Relaxed structures: Fm-3m TiN(100) on Fd-3m LaMg2(100)

4 cells of TiN(100) on 1 of LaMg2(100), with [01-1] along [011]; the film is strained by +3.5% and +3.5% in the plane and −1.2% along its normal. The learned potential PET-MAD placed the film on the substrate, for up to three pairs of terminations. DFT then relaxed up to 6 Å on each side of the interface, with the rest of the substrate held and the rest of the film rigid, and the same atoms of each slab alone.

The interface (6 La, 12 Mg, 24 N and 24 Ti atoms), relaxed in r2SCAN+rVV10:
66
Lattice="6.1934 0 0 0 6.1934 0 0 0 38.4" pbc="T T F"
La 3.102 3.091 7.306
Mg 1.529 6.189 8.075
Mg 4.658 6.191 8.071
La 0 3.091 9.122
Mg 3.101 1.547 10.271
Mg 3.099 4.644 10.269
La 6.191 0.003 11.35
Mg 1.548 3.097 12.42
Mg 4.645 3.097 12.42
La 3.097 0 13.514
Mg 0 1.553 14.626
Mg 0 4.634 14.624
La 3.096 3.091 15.586
Mg 1.535 6.186 16.734
Mg 4.656 6.186 16.734
La 6.192 3.091 18.099
Mg 3.095 1.592 18.665
Mg 3.095 4.58 18.665
N 6.192 1.565 20.637
N 6.192 4.6 20.636
N 3.095 1.545 20.746
N 3.095 4.62 20.747
Ti 1.46 6.179 20.766
Ti 4.729 6.18 20.766
Ti 1.554 3.082 20.854
Ti 4.637 3.082 20.854
Ti 3.095 1.507 22.802
Ti 6.192 1.537 22.801
N 1.545 3.082 22.819
N 4.646 3.082 22.819
Ti 6.192 4.627 22.8
Ti 3.095 4.658 22.802
N 1.544 6.179 22.775
N 4.646 6.179 22.775
N 3.096 1.531 24.898
N 6.192 1.531 24.897
Ti 1.542 3.081 24.877
Ti 4.65 3.082 24.876
N -0.001 4.633 24.896
N 3.095 4.633 24.898
Ti 1.542 6.179 24.874
Ti 4.65 6.179 24.874
Ti 3.094 1.534 26.978
Ti 6.191 1.534 26.978
N 1.549 3.082 26.957
N 4.646 3.082 26.957
Ti 3.094 4.631 26.978
Ti 6.191 4.631 26.978
N 1.549 6.179 26.957
N 4.646 6.179 26.957
Ti 1.548 3.081 29.04
Ti 4.645 3.081 29.04
Ti 1.548 6.178 29.04
Ti 4.645 6.178 29.04
N 0.001 1.533 29.06
N 3.098 1.533 29.06
N 0.001 4.63 29.06
N 3.098 4.63 29.06
Ti 0.001 1.532 31.009
Ti 3.098 1.532 31.009
Ti 0.001 4.629 31.009
Ti 3.098 4.629 31.009
N 1.552 3.083 31.159
N 4.649 3.083 31.159
N 1.552 6.179 31.159
N 4.649 6.179 31.159

The strained slab of Fm-3m TiN(100) alone (24 N and 24 Ti atoms), relaxed in r2SCAN+rVV10:
48
Lattice="6.1934 0 0 0 6.1934 0 0 0 24" pbc="T T F"
N 3.096 1.533 6.763
N 6.193 1.533 6.763
N 3.096 4.629 6.763
N 6.193 4.629 6.763
Ti 1.547 3.081 6.909
Ti 4.644 3.081 6.909
Ti 1.547 6.177 6.909
Ti 4.644 6.177 6.909
Ti 3.095 1.533 8.89
Ti 6.192 1.533 8.89
N 1.547 3.081 8.859
N 4.644 3.081 8.859
Ti 3.095 4.629 8.89
Ti 6.192 4.629 8.89
N 1.547 6.178 8.859
N 4.644 6.178 8.859
Ti 1.547 3.081 10.941
Ti 4.644 3.081 10.941
Ti 1.547 6.178 10.941
Ti 4.644 6.178 10.941
N 3.096 1.533 10.978
N 6.192 1.533 10.978
N 3.096 4.63 10.978
N 6.192 4.63 10.978
N 1.549 3.081 13.031
N 4.646 3.081 13.031
N 1.549 6.178 13.031
N 4.646 6.178 13.031
Ti 3.094 1.533 13.052
Ti 6.19 1.533 13.052
Ti 3.094 4.63 13.052
Ti 6.19 4.63 13.052
N 0.001 1.532 15.134
N 3.098 1.532 15.134
Ti 1.548 3.08 15.114
Ti 4.644 3.08 15.114
N 0.001 4.629 15.134
N 3.098 4.629 15.134
Ti 1.548 6.177 15.114
Ti 4.644 6.177 15.114
Ti 0.001 1.531 17.082
Ti 3.098 1.531 17.082
Ti 0.001 4.628 17.082
Ti 3.098 4.628 17.082
N 1.552 3.082 17.233
N 4.649 3.082 17.233
N 1.552 6.178 17.233
N 4.649 6.178 17.233

The interface (6 La, 12 Mg, 24 N and 24 Ti atoms), relaxed in r2SCAN+rVV10:
66
Lattice="6.1934 0 0 0 6.1934 0 0 0 38.4" pbc="T T F"
Mg 1.531 0.002 7.379
Mg 4.656 6.193 7.38
La 6.184 3.093 8.422
Mg 3.096 1.57 9.431
Mg 3.092 4.625 9.429
La 6.188 0.003 10.399
Mg 1.549 3.096 11.603
Mg 4.645 3.099 11.599
La 3.097 0 12.662
Mg 0 1.548 13.757
Mg 0 4.645 13.757
La 3.097 3.063 15.034
Mg 1.642 6.169 15.769
Mg 4.555 6.169 15.773
La 0.005 3.148 17.03
Mg 3.103 4.615 18.332
La 0.007 0.459 18.379
Mg 3.103 1.542 18.405
N 3.104 1.378 20.627
N 0.007 4.496 20.555
N 3.104 4.459 20.574
N 0.007 1.356 20.654
Ti 1.532 2.951 20.683
Ti 4.675 2.95 20.683
Ti 1.636 5.962 20.776
Ti 4.573 5.96 20.776
Ti 0.007 1.377 22.704
Ti 3.105 1.396 22.718
N 1.551 2.914 22.697
N 4.657 2.914 22.697
Ti 3.103 4.441 22.734
Ti 0.008 4.462 22.723
N 1.556 6.021 22.742
N 4.653 6.02 22.742
N 0.007 1.371 24.818
N 3.105 1.373 24.818
Ti 1.552 2.93 24.79
Ti 4.656 2.931 24.79
N 0.009 4.465 24.818
N 3.104 4.464 24.819
Ti 1.554 6.004 24.794
Ti 4.656 6.001 24.794
Ti 0.006 1.37 26.899
Ti 3.103 1.37 26.899
N 1.558 2.918 26.878
N 4.655 2.918 26.878
Ti 0.006 4.466 26.899
Ti 3.103 4.466 26.899
N 1.558 6.014 26.878
N 4.655 6.014 26.878
N 0.01 1.369 28.981
N 3.107 1.369 28.981
Ti 1.557 2.917 28.961
Ti 4.654 2.917 28.961
N 0.01 4.466 28.981
N 3.107 4.466 28.981
Ti 1.557 6.013 28.961
Ti 4.654 6.013 28.961
Ti 0.01 1.368 30.929
Ti 3.107 1.368 30.929
Ti 0.01 4.465 30.929
Ti 3.107 4.465 30.929
N 1.561 2.918 31.08
N 4.658 2.918 31.08
N 1.561 6.015 31.08
N 4.658 6.015 31.08

The interface (6 La, 12 Mg, 24 N and 24 Ti atoms), relaxed in r2SCAN+rVV10:
66
Lattice="6.1934 0 0 0 6.1934 0 0 0 38.4" pbc="T T F"
Mg 4.965 6.186 6.829
La 0.02 3.088 7.842
Mg 3.111 1.541 8.752
Mg 3.111 4.647 8.752
La 6.163 0.003 9.814
Mg 1.559 3.096 10.947
Mg 4.645 3.097 10.953
La 3.091 6.192 12.067
Mg 0 1.548 13.101
Mg 0 4.645 13.101
La 3.094 3.09 14.297
Mg 1.584 6.188 15.349
Mg 4.646 6.188 15.334
La 0.043 3.09 16.154
Mg 3.091 1.569 17.615
Mg 3.095 4.598 17.611
La 6.104 6.17 18.621
Mg 5.263 3.073 19.175
N 2.239 6.168 21.101
N 5.386 6.168 21.094
Ti 3.748 1.482 21.22
N 2.264 3.071 21.178
N 5.372 3.071 21.211
Ti 3.748 4.659 21.22
Ti 0.791 1.571 21.28
Ti 0.791 4.571 21.28
N 0.718 1.52 23.248
N 3.823 1.515 23.219
Ti 5.335 3.07 23.235
N 0.717 4.622 23.248
N 3.824 4.626 23.219
Ti 5.362 6.168 23.205
Ti 2.302 3.071 23.28
Ti 2.276 6.167 23.263
Ti 0.732 1.514 25.316
Ti 3.812 1.513 25.314
N 5.367 3.071 25.342
Ti 0.731 4.627 25.316
Ti 3.812 4.629 25.314
N 2.272 6.167 25.345
N 5.371 6.168 25.332
N 2.27 3.071 25.351
N 0.725 1.522 27.4
N 3.822 1.522 27.4
Ti 2.27 3.071 27.422
Ti 5.367 3.071 27.422
N 0.725 4.619 27.4
N 3.822 4.619 27.4
Ti 2.27 6.168 27.422
Ti 5.367 6.168 27.422
Ti 0.724 1.521 29.484
Ti 3.821 1.521 29.484
N 2.274 3.07 29.504
N 5.37 3.07 29.504
Ti 0.724 4.618 29.484
Ti 3.821 4.618 29.484
N 2.274 6.167 29.504
N 5.37 6.167 29.504
Ti 2.274 3.069 31.452
Ti 5.37 3.069 31.452
Ti 2.274 6.166 31.452
Ti 5.37 6.166 31.452
N 0.728 1.523 31.603
N 3.825 1.523 31.603
N 0.728 4.62 31.603
N 3.825 4.62 31.603
